Relaxed structures: BaMgPF

In BaMgPF, every Ba atom was replaced by Ca, Sr or Pb. Each began in the structure of BaMgPF, and the atoms and the lattice relaxed within its symmetry.

BaMgPF (P4/nmm), relaxed in r2SCAN+rVV10 (VASP):
{"group": "P4/nmm", "origin": 2, "cell": {"a": 4.3, "c": 9.435}, "sites": [["Ba", "2c", 0.25, 0.25, 0.66], ["F", "2b", 0.25, 0.75, 0.5], ["Mg", "2a", 0.25, 0.75, 0], ["P", "2c", 0.25, 0.25, 0.1534]]}

BaMgPF (P4/nmm), relaxed in rev-vdW-DF2 (Quantum ESPRESSO):
{"group": "P4/nmm", "origin": 2, "cell": {"a": 4.316, "c": 9.49}, "sites": [["Ba", "2c", 0.25, 0.25, 0.6613], ["F", "2b", 0.25, 0.75, 0.5], ["Mg", "2a", 0.25, 0.75, 0], ["P", "2c", 0.25, 0.25, 0.1547]]}

BaMgPF (P4/nmm), relaxed in LDA (VASP):
{"group": "P4/nmm", "origin": 2, "cell": {"a": 4.242, "c": 9.238}, "sites": [["Ba", "2c", 0.25, 0.25, 0.6592], ["F", "2b", 0.25, 0.75, 0.5], ["Mg", "2a", 0.25, 0.75, 0], ["P", "2c", 0.25, 0.25, 0.158]]}

BaMgPF (P4/nmm), relaxed in SCAN+rVV10 (VASP):
{"group": "P4/nmm", "origin": 2, "cell": {"a": 4.295, "c": 9.445}, "sites": [["Ba", "2c", 0.25, 0.25, 0.6599], ["F", "2b", 0.25, 0.75, 0.5], ["Mg", "2a", 0.25, 0.75, 0], ["P", "2c", 0.25, 0.25, 0.1531]]}

CaMgPF (P4/nmm), relaxed in rev-vdW-DF2 (Quantum ESPRESSO):
{"group": "P4/nmm", "origin": 2, "cell": {"a": 4.062, "c": 8.638}, "sites": [["Ca", "2c", 0.25, 0.25, 0.64], ["F", "2b", 0.25, 0.75, 0.5], ["Mg", "2a", 0.25, 0.75, 0], ["P", "2c", 0.25, 0.25, 0.1815]]}

CaMgPF (P4/nmm), relaxed in LDA (VASP):
{"group": "P4/nmm", "origin": 2, "cell": {"a": 4.001, "c": 8.432}, "sites": [["Ca", "2c", 0.25, 0.25, 0.6382], ["F", "2b", 0.25, 0.75, 0.5], ["Mg", "2a", 0.25, 0.75, 0], ["P", "2c", 0.25, 0.25, 0.1847]]}

CaMgPF (P4/nmm), relaxed in SCAN+rVV10 (VASP):
{"group": "P4/nmm", "origin": 2, "cell": {"a": 4.049, "c": 8.609}, "sites": [["Ca", "2c", 0.25, 0.25, 0.6403], ["F", "2b", 0.25, 0.75, 0.5], ["Mg", "2a", 0.25, 0.75, 0], ["P", "2c", 0.25, 0.25, 0.1792]]}

SrMgPF (P4/nmm), relaxed in rev-vdW-DF2 (Quantum ESPRESSO):
{"group": "P4/nmm", "origin": 2, "cell": {"a": 4.18, "c": 9.014}, "sites": [["F", "2b", 0.25, 0.75, 0.5], ["Mg", "2a", 0.25, 0.75, 0], ["P", "2c", 0.25, 0.25, 0.1691], ["Sr", "2c", 0.25, 0.25, 0.65]]}

SrMgPF (P4/nmm), relaxed in LDA (VASP):
{"group": "P4/nmm", "origin": 2, "cell": {"a": 4.118, "c": 8.814}, "sites": [["F", "2b", 0.25, 0.75, 0.5], ["Mg", "2a", 0.25, 0.75, 0], ["P", "2c", 0.25, 0.25, 0.1716], ["Sr", "2c", 0.25, 0.25, 0.6489]]}

SrMgPF (P4/nmm), relaxed in SCAN+rVV10 (VASP):
{"group": "P4/nmm", "origin": 2, "cell": {"a": 4.167, "c": 8.984}, "sites": [["F", "2b", 0.25, 0.75, 0.5], ["Mg", "2a", 0.25, 0.75, 0], ["P", "2c", 0.25, 0.25, 0.1669], ["Sr", "2c", 0.25, 0.25, 0.6497]]}

PbMgPF (P4/nmm), relaxed in rev-vdW-DF2 (Quantum ESPRESSO):
{"group": "P4/nmm", "origin": 2, "cell": {"a": 4.185, "c": 9.024}, "sites": [["F", "2b", 0.25, 0.75, 0.5], ["Mg", "2a", 0.25, 0.75, 0], ["P", "2c", 0.25, 0.25, 0.168], ["Pb", "2c", 0.25, 0.25, 0.6613]]}

PbMgPF (P4/nmm), relaxed in LDA (VASP):
{"group": "P4/nmm", "origin": 2, "cell": {"a": 4.119, "c": 8.796}, "sites": [["F", "2b", 0.25, 0.75, 0.5], ["Mg", "2a", 0.25, 0.75, 0], ["P", "2c", 0.25, 0.25, 0.1714], ["Pb", "2c", 0.25, 0.25, 0.6614]]}

PbMgPF (P4/nmm), relaxed in SCAN+rVV10 (VASP):
{"group": "P4/nmm", "origin": 2, "cell": {"a": 4.162, "c": 8.956}, "sites": [["F", "2b", 0.25, 0.75, 0.5], ["Mg", "2a", 0.25, 0.75, 0], ["P", "2c", 0.25, 0.25, 0.1668], ["Pb", "2c", 0.25, 0.25, 0.6604]]}

PbMgPF (P4/nmm), held on the lattice of BaMgPF, relaxed in r2SCAN+rVV10 (VASP):
{"group": "P4/nmm", "origin": 2, "cell": {"a": 4.301, "c": 9.435}, "sites": [["F", "2b", 0.25, 0.75, 0.5], ["Mg", "2a", 0.25, 0.75, 0], ["P", "2c", 0.25, 0.25, 0.1589], ["Pb", "2c", 0.25, 0.25, 0.6545]]}

PbMgPF (P4/nmm), held on the lattice of BaMgPF, relaxed in rev-vdW-DF2 (Quantum ESPRESSO):
{"group": "P4/nmm", "origin": 2, "cell": {"a": 4.316, "c": 9.491}, "sites": [["F", "2b", 0.25, 0.75, 0.5], ["Mg", "2a", 0.25, 0.75, 0], ["P", "2c", 0.25, 0.25, 0.16], ["Pb", "2c", 0.25, 0.25, 0.6555]]}

PbMgPF (P4/nmm), held on the lattice of BaMgPF, relaxed in LDA (VASP):
{"group": "P4/nmm", "origin": 2, "cell": {"a": 4.242, "c": 9.238}, "sites": [["F", "2b", 0.25, 0.75, 0.5], ["Mg", "2a", 0.25, 0.75, 0], ["P", "2c", 0.25, 0.25, 0.1637], ["Pb", "2c", 0.25, 0.25, 0.655]]}

PbMgPF (P4/nmm), held on the lattice of BaMgPF, relaxed in SCAN+rVV10 (VASP):
{"group": "P4/nmm", "origin": 2, "cell": {"a": 4.295, "c": 9.445}, "sites": [["F", "2b", 0.25, 0.75, 0.5], ["Mg", "2a", 0.25, 0.75, 0], ["P", "2c", 0.25, 0.25, 0.1585], ["Pb", "2c", 0.25, 0.25, 0.6543]]}
